Relaxed structures from a DFT study of these cases:
- RuO4 adsorbed on a full inhibitor layer of benzotriazole (bound by benzotriazole → C6H4N3* + ½ H2; 5.0 per nm²) on bare TiN(100)
- the reaction [C6H3N3]H* + RuO4 → [C6H3N3]ORuO2(OH)* at a full inhibitor layer of benzotriazole (bound by benzotriazole → C6H4N3* + ½ H2; 5.0 per nm²) on bare TiN(100)
- the reaction RuO4 → RuO3* + O* at a full inhibitor layer of benzotriazole (bound by benzotriazole → C6H4N3* + ½ H2; 5.0 per nm²) on bare TiN(100)
- the reaction RuO4 → RuO4* (between the inhibitors) at a full inhibitor layer of benzotriazole (bound by benzotriazole → C6H4N3* + ½ H2; 5.0 per nm²) on bare TiN(100)
- RuO4 adsorbed on a full inhibitor layer of benzotriazole (bound by benzotriazole → C6H4N3* + ½ H2; 5.0 per nm²), less one molecule per cell, on bare TiN(100)
- the reaction RuO4 → RuO3* + O* at a full inhibitor layer of benzotriazole (bound by benzotriazole → C6H4N3* + ½ H2; 5.0 per nm²), less one molecule per cell, on bare TiN(100)
- the reaction RuO4 → RuO4* (between the inhibitors) at a full inhibitor layer of benzotriazole (bound by benzotriazole → C6H4N3* + ½ H2; 5.0 per nm²), less one molecule per cell, on bare TiN(100)
- the reaction [C6H3N3]H* + RuO4 → [C6H3N3]ORuO2(OH)* at a full inhibitor layer of benzotriazole (bound by benzotriazole → C6H4N3* + ½ H2; 5.0 per nm²), less one molecule per cell, on bare TiN(100)

They can include metastable forms and reference structures, such as a clean host or a free molecule. Learned potentials proposed many of the starting structures, and made any amorphous part.

A slab (C48H32N104O4RuTi80), relaxed in r2SCAN+rVV10 with the first 80 atoms held:
269
Lattice="13.3585 0 0 0 13.3585 0 0 0 30" pbc="T T F"
N 0 0 6
N 6.679 0 6
Ti 4.676 0.668 6
Ti 11.355 0.668 6
N 2.672 1.336 6
N 9.351 1.336 6
Ti 0.668 2.004 6
Ti 7.347 2.004 6
N 5.343 2.672 6
N 12.023 2.672 6
Ti 3.34 3.34 6
Ti 10.019 3.34 6
N 1.336 4.008 6
N 8.015 4.008 6
Ti 6.011 4.676 6
Ti 12.691 4.676 6
N 4.008 5.343 6
N 10.687 5.343 6
Ti 2.004 6.011 6
Ti 8.683 6.011 6
N 0 6.679 6
N 6.679 6.679 6
Ti 4.676 7.347 6
Ti 11.355 7.347 6
N 2.672 8.015 6
N 9.351 8.015 6
Ti 0.668 8.683 6
Ti 7.347 8.683 6
N 5.343 9.351 6
N 12.023 9.351 6
Ti 3.34 10.019 6
Ti 10.019 10.019 6
N 1.336 10.687 6
N 8.015 10.687 6
Ti 6.011 11.355 6
Ti 12.691 11.355 6
N 4.008 12.023 6
N 10.687 12.023 6
Ti 2.004 12.691 6
Ti 8.683 12.691 6
Ti 0 0 8.112
Ti 6.679 0 8.112
N 4.676 0.668 8.112
N 11.355 0.668 8.112
Ti 2.672 1.336 8.112
Ti 9.351 1.336 8.112
N 0.668 2.004 8.112
N 7.347 2.004 8.112
Ti 5.343 2.672 8.112
Ti 12.023 2.672 8.112
N 3.34 3.34 8.112
N 10.019 3.34 8.112
Ti 1.336 4.008 8.112
Ti 8.015 4.008 8.112
N 6.011 4.676 8.112
N 12.691 4.676 8.112
Ti 4.008 5.343 8.112
Ti 10.687 5.343 8.112
N 2.004 6.011 8.112
N 8.683 6.011 8.112
Ti 0 6.679 8.112
Ti 6.679 6.679 8.112
N 4.676 7.347 8.112
N 11.355 7.347 8.112
Ti 2.672 8.015 8.112
Ti 9.351 8.015 8.112
N 0.668 8.683 8.112
N 7.347 8.683 8.112
Ti 5.343 9.351 8.112
Ti 12.023 9.351 8.112
N 3.34 10.019 8.112
N 10.019 10.019 8.112
Ti 1.336 10.687 8.112
Ti 8.015 10.687 8.112
N 6.011 11.355 8.112
N 12.691 11.355 8.112
Ti 4.008 12.023 8.112
Ti 10.687 12.023 8.112
N 2.004 12.691 8.112
N 8.683 12.691 8.112
N 6.683 0.004 10.233
Ti 4.69 0.662 10.219
Ti 11.326 0.672 10.241
N 2.677 1.339 10.245
Ti 0.66 2.022 10.212
Ti 7.359 2.022 10.232
Ti 3.349 3.356 10.247
Ti 6.013 4.689 10.244
Ti 12.688 4.669 10.232
Ti 1.998 5.978 10.24
N 0.003 6.67 10.247
Ti 4.694 7.349 10.231
Ti 11.348 7.334 10.229
N 2.667 8.009 10.241
Ti 0.645 8.67 10.214
N 12.02 9.344 10.221
Ti 3.363 10.032 10.209
Ti 10.02 10.01 10.224
N 1.331 10.684 10.234
Ti 12.661 11.349 10.214
Ti 6.011 11.353 10.224
N 4.013 12.027 10.25
Ti 2.023 12.684 10.227
Ti 8.69 12.694 10.226
N 13.354 13.356 10.241
N 9.349 1.342 10.279
N 5.343 2.675 10.255
N 12.012 2.664 10.251
Ti 10.013 3.339 10.259
N 1.341 4 10.268
N 8.018 4.018 10.276
N 4.005 5.35 10.271
N 10.679 5.336 10.274
Ti 8.678 6.011 10.266
N 6.686 6.69 10.271
N 9.347 8.009 10.287
Ti 7.346 8.683 10.26
N 5.35 9.356 10.262
N 8.015 10.683 10.255
N 10.683 12.023 10.253
Ti 2.682 1.327 12.239
N 0.694 1.938 12.231
N 7.345 2.014 12.212
N 12.709 4.643 12.21
N 5.997 4.702 12.22
N 11.362 7.337 12.223
Ti 2.65 8.008 12.22
N 3.285 10.004 12.246
N 10.026 10.007 12.209
Ti 1.336 10.685 12.22
N 8.688 12.698 12.206
Ti 0.001 13.34 12.227
N 4.637 7.415 12.255
Ti 12.052 9.364 12.324
N 6.045 11.37 12.284
Ti 6.67 13.345 12.334
N 4.678 0.666 12.377
N 11.349 0.656 12.401
Ti 5.341 2.659 12.374
Ti 12.008 2.654 12.351
N 3.341 3.333 12.411
N 10.012 3.333 12.433
Ti 1.337 3.985 12.403
Ti 8.001 4.02 12.436
Ti 4.012 5.347 12.404
Ti 10.7 5.335 12.403
N 2.004 6.007 12.407
N 8.688 6.019 12.445
Ti 0.007 6.673 12.368
Ti 6.683 6.723 12.409
Ti 9.403 8.024 12.415
N 0.672 8.682 12.366
N 7.348 8.701 12.433
Ti 5.31 9.393 12.392
Ti 8.019 10.677 12.377
N 12.69 11.356 12.366
Ti 4 12.048 12.381
Ti 10.68 12.024 12.393
N 1.996 12.686 12.388
Ti 9.316 1.328 12.46
N 7.273 0.283 14.296
N 12.782 2.857 14.323
N 11.605 9.115 14.31
N 6.031 3.029 14.36
N 0.651 3.418 14.438
N 7.205 3.715 14.419
N 11.572 5.615 14.398
N 4.739 5.857 14.412
N 12.762 6.273 14.362
N 5.936 6.503 14.385
N 4.773 10.139 14.415
N 8.761 11.054 14.356
N 4.26 11.402 14.376
N 9.988 11.648 14.384
N 8.45 0.934 14.501
N 10.435 8.472 14.56
H 0.744 10.343 15.084
N 6.601 0.017 15.374
N 12.38 2.232 15.392
N 5.44 2.901 15.515
C 12.232 9.297 15.492
N 8.269 10.818 15.535
N 11.284 5.157 15.582
N 4.167 5.903 15.587
C 13.248 6.238 15.622
C 6.123 7.005 15.628
H 1.79 7.302 15.612
H 7.998 8.104 15.585
N 4.74 9.616 15.601
C 3.913 11.707 15.649
H 3.23 0.42 15.667
C 1.066 3.11 15.697
C 7.35 4.071 15.721
C 10.293 11.789 15.696
N 10.283 8.228 15.832
C 0.09 9.897 15.829
H 12.257 12.718 15.807
C 8.511 1.101 15.852
H 3.076 3.911 15.943
H 9.152 5.273 15.852
C 1.041 6.782 16.195
C 7.143 7.788 16.162
C 3.407 12.871 16.235
H 10.323 2.206 16.293
C 0.013 2.381 16.305
C 7.341 0.507 16.393
C 2.252 3.369 16.389
C 6.239 3.535 16.414
C 8.311 4.841 16.373
C 12.297 5.54 16.403
C 5.007 6.604 16.396
C 4.22 10.566 16.427
C 9.197 11.262 16.422
C 11.414 12.306 16.35
C 11.383 8.734 16.468
C 9.437 1.73 16.691
C 0.424 9.92 17.166
C 7.022 8.132 17.487
H 1.357 10.375 17.474
C 0.07 1.972 17.642
C 1.16 6.682 17.558
C 3.218 12.839 17.601
C 2.313 2.909 17.688
C 8.143 5.025 17.727
C 11.401 12.259 17.726
C 7.078 0.49 17.767
C 6.096 3.716 17.795
C 12.444 5.395 17.784
C 4.909 6.942 17.751
C 11.738 8.76 17.82
C 4.016 10.549 17.812
C 9.184 11.263 17.821
H 7.804 8.728 17.942
C 9.158 1.715 18.041
H 6.178 0.023 18.149
H 2.843 0.366 18.095
H 12.584 1.476 18.104
H 1.986 7.172 18.061
C 12.939 9.356 18.147
C 1.23 2.256 18.324
H 3.221 3.064 18.255
H 5.264 3.286 18.335
H 8.858 5.639 18.263
C 5.93 7.705 18.275
H 12.269 12.608 18.273
C 7.058 4.464 18.433
H 11.704 4.9 18.399
C 0.182 6.025 18.354
H 4.098 6.576 18.369
H 4.25 9.669 18.396
H 8.322 10.906 18.368
C 3.514 11.699 18.38
C 10.3 11.758 18.454
C 8.004 1.1 18.578
H 11.094 8.325 18.575
H 9.845 2.206 18.721
H 2.139 4.843 18.881
H 13.256 9.385 19.183
H 5.902 7.975 19.325
H 1.331 1.972 19.365
H 3.341 11.736 19.449
H 6.974 4.642 19.498
H 10.341 11.772 19.537
O 2.702 5.109 19.631
H 7.848 1.129 19.65
O 0.197 6.155 19.703
Ru 1.728 6.161 20.844
O 2.339 7.737 20.826
O 1.425 5.23 22.211

A slab (C48H32N104O4RuTi80), relaxed in r2SCAN+rVV10 with the first 80 atoms held:
269
Lattice="13.3585 0 0 0 13.3585 0 0 0 30" pbc="T T F"
N 0 0 6
N 6.679 0 6
Ti 4.676 0.668 6
Ti 11.355 0.668 6
N 2.672 1.336 6
N 9.351 1.336 6
Ti 0.668 2.004 6
Ti 7.347 2.004 6
N 5.343 2.672 6
N 12.023 2.672 6
Ti 3.34 3.34 6
Ti 10.019 3.34 6
N 1.336 4.008 6
N 8.015 4.008 6
Ti 6.011 4.676 6
Ti 12.691 4.676 6
N 4.008 5.343 6
N 10.687 5.343 6
Ti 2.004 6.011 6
Ti 8.683 6.011 6
N 0 6.679 6
N 6.679 6.679 6
Ti 4.676 7.347 6
Ti 11.355 7.347 6
N 2.672 8.015 6
N 9.351 8.015 6
Ti 0.668 8.683 6
Ti 7.347 8.683 6
N 5.343 9.351 6
N 12.023 9.351 6
Ti 3.34 10.019 6
Ti 10.019 10.019 6
N 1.336 10.687 6
N 8.015 10.687 6
Ti 6.011 11.355 6
Ti 12.691 11.355 6
N 4.008 12.023 6
N 10.687 12.023 6
Ti 2.004 12.691 6
Ti 8.683 12.691 6
Ti 0 0 8.112
Ti 6.679 0 8.112
N 4.676 0.668 8.112
N 11.355 0.668 8.112
Ti 2.672 1.336 8.112
Ti 9.351 1.336 8.112
N 0.668 2.004 8.112
N 7.347 2.004 8.112
Ti 5.343 2.672 8.112
Ti 12.023 2.672 8.112
N 3.34 3.34 8.112
N 10.019 3.34 8.112
Ti 1.336 4.008 8.112
Ti 8.015 4.008 8.112
N 6.011 4.676 8.112
N 12.691 4.676 8.112
Ti 4.008 5.343 8.112
Ti 10.687 5.343 8.112
N 2.004 6.011 8.112
N 8.683 6.011 8.112
Ti 0 6.679 8.112
Ti 6.679 6.679 8.112
N 4.676 7.347 8.112
N 11.355 7.347 8.112
Ti 2.672 8.015 8.112
Ti 9.351 8.015 8.112
N 0.668 8.683 8.112
N 7.347 8.683 8.112
Ti 5.343 9.351 8.112
Ti 12.023 9.351 8.112
N 3.34 10.019 8.112
N 10.019 10.019 8.112
Ti 1.336 10.687 8.112
Ti 8.015 10.687 8.112
N 6.011 11.355 8.112
N 12.691 11.355 8.112
Ti 4.008 12.023 8.112
Ti 10.687 12.023 8.112
N 2.004 12.691 8.112
N 8.683 12.691 8.112
N 6.683 0.004 10.233
Ti 4.69 0.662 10.219
Ti 11.327 0.672 10.241
N 2.677 1.339 10.244
Ti 0.659 2.022 10.212
Ti 7.359 2.022 10.232
Ti 3.349 3.357 10.246
Ti 6.012 4.689 10.244
Ti 12.689 4.669 10.233
Ti 1.998 5.978 10.24
N 0.002 6.67 10.248
Ti 4.694 7.349 10.231
Ti 11.348 7.335 10.229
N 2.667 8.009 10.24
Ti 0.644 8.67 10.215
N 12.02 9.344 10.222
Ti 3.364 10.032 10.209
Ti 10.02 10.01 10.225
N 1.331 10.684 10.234
Ti 12.661 11.349 10.215
Ti 6.011 11.353 10.224
N 4.013 12.027 10.249
Ti 2.023 12.684 10.227
Ti 8.69 12.694 10.226
N 13.354 13.356 10.24
N 9.349 1.343 10.279
N 5.342 2.675 10.255
N 12.012 2.664 10.251
Ti 10.014 3.339 10.258
N 1.341 4 10.268
N 8.018 4.018 10.276
N 4.005 5.35 10.271
N 10.679 5.336 10.272
Ti 8.677 6.011 10.265
N 6.686 6.69 10.271
N 9.346 8.009 10.286
Ti 7.346 8.684 10.261
N 5.35 9.356 10.263
N 8.015 10.683 10.256
N 10.684 12.023 10.253
Ti 2.682 1.328 12.239
N 0.695 1.939 12.231
N 7.345 2.015 12.212
N 12.709 4.641 12.21
N 5.997 4.702 12.22
N 11.362 7.337 12.222
Ti 2.649 8.007 12.22
N 3.285 10.004 12.247
N 10.027 10.007 12.209
Ti 1.336 10.685 12.22
N 8.688 12.698 12.206
Ti 0.001 13.34 12.227
N 4.636 7.416 12.255
Ti 12.052 9.364 12.325
N 6.046 11.37 12.285
Ti 6.671 13.346 12.334
N 4.679 0.667 12.378
N 11.35 0.656 12.401
Ti 5.341 2.658 12.372
Ti 12.011 2.654 12.352
N 3.341 3.333 12.41
N 10.012 3.333 12.433
Ti 1.338 3.986 12.404
Ti 7.999 4.02 12.436
Ti 4.011 5.346 12.403
Ti 10.696 5.333 12.398
N 2.004 6.007 12.408
N 8.687 6.018 12.444
Ti 0.006 6.672 12.369
Ti 6.684 6.723 12.407
Ti 9.402 8.024 12.412
N 0.672 8.682 12.367
N 7.348 8.701 12.434
Ti 5.309 9.394 12.393
Ti 8.019 10.676 12.377
N 12.691 11.356 12.367
Ti 4 12.05 12.379
Ti 10.681 12.024 12.391
N 1.997 12.687 12.387
Ti 9.318 1.329 12.458
N 7.279 0.287 14.295
N 12.789 2.851 14.326
N 11.606 9.112 14.312
N 6.027 3.028 14.358
N 0.654 3.419 14.444
N 7.198 3.717 14.423
N 11.559 5.611 14.386
N 4.737 5.858 14.409
N 12.749 6.268 14.363
N 5.933 6.503 14.384
N 4.77 10.146 14.419
N 8.762 11.054 14.355
N 4.26 11.409 14.372
N 9.989 11.648 14.381
N 8.456 0.939 14.496
N 10.435 8.471 14.562
H 0.747 10.335 15.091
N 6.609 0.023 15.375
N 12.386 2.228 15.396
N 5.428 2.898 15.507
C 12.232 9.292 15.495
N 8.272 10.821 15.535
H 3.242 0.442 15.641
N 11.259 5.147 15.565
N 4.161 5.91 15.582
C 13.223 6.227 15.626
C 6.116 7.011 15.625
H 1.766 7.289 15.639
H 7.992 8.107 15.583
N 4.734 9.631 15.61
C 3.914 11.725 15.642
C 1.063 3.122 15.708
C 7.334 4.072 15.727
C 10.296 11.791 15.692
C 8.519 1.11 15.848
N 10.281 8.226 15.834
C 0.092 9.888 15.835
H 12.261 12.718 15.796
H 9.13 5.281 15.875
H 3.06 3.95 15.968
C 1.01 6.769 16.213
C 7.135 7.795 16.159
C 3.411 12.896 16.217
H 10.33 2.219 16.281
C 0.012 2.389 16.314
C 11.42 12.308 16.342
C 7.35 0.516 16.392
C 2.239 3.402 16.41
C 6.219 3.532 16.413
C 8.286 4.845 16.389
C 12.264 5.526 16.396
C 4.997 6.614 16.391
C 4.216 10.589 16.429
C 9.201 11.266 16.421
C 11.382 8.729 16.47
C 9.445 1.743 16.682
C 0.425 9.907 17.172
C 7.011 8.144 17.483
H 1.359 10.36 17.482
C 1.113 6.668 17.577
C 3.217 12.876 17.583
C 0.06 1.993 17.655
C 2.29 2.959 17.716
C 8.107 5.027 17.742
C 4.895 6.958 17.745
C 11.409 12.265 17.718
C 7.09 0.505 17.767
C 6.067 3.709 17.793
C 12.395 5.38 17.778
C 11.736 8.751 17.823
C 4.008 10.584 17.813
C 9.191 11.272 17.82
H 7.792 8.74 17.937
C 9.169 1.732 18.033
H 2.845 0.408 18.069
H 12.576 1.492 18.114
H 1.932 7.158 18.09
H 6.19 0.039 18.152
C 12.939 9.342 18.152
C 1.21 2.298 18.347
H 3.19 3.134 18.292
H 5.235 3.268 18.325
H 8.815 5.644 18.283
C 5.915 7.722 18.268
H 12.279 12.614 18.262
C 7.02 4.46 18.439
H 11.647 4.884 18.383
C 0.125 6.009 18.362
H 4.079 6.6 18.36
H 4.235 9.708 18.405
H 8.33 10.916 18.37
C 3.507 11.74 18.371
C 10.308 11.767 18.45
C 8.017 1.118 18.574
H 11.092 8.314 18.577
H 9.858 2.226 18.71
H 2.111 4.863 18.956
H 13.26 9.361 19.188
H 5.887 7.997 19.317
H 1.302 2.027 19.393
H 3.33 11.785 19.439
H 6.929 4.634 19.505
H 10.351 11.785 19.532
H 7.863 1.15 19.646
O 2.656 5.174 19.701
O 0.118 6.135 19.71
O 2.151 7.824 20.836
Ru 1.628 6.217 20.877
O 1.348 5.302 22.259
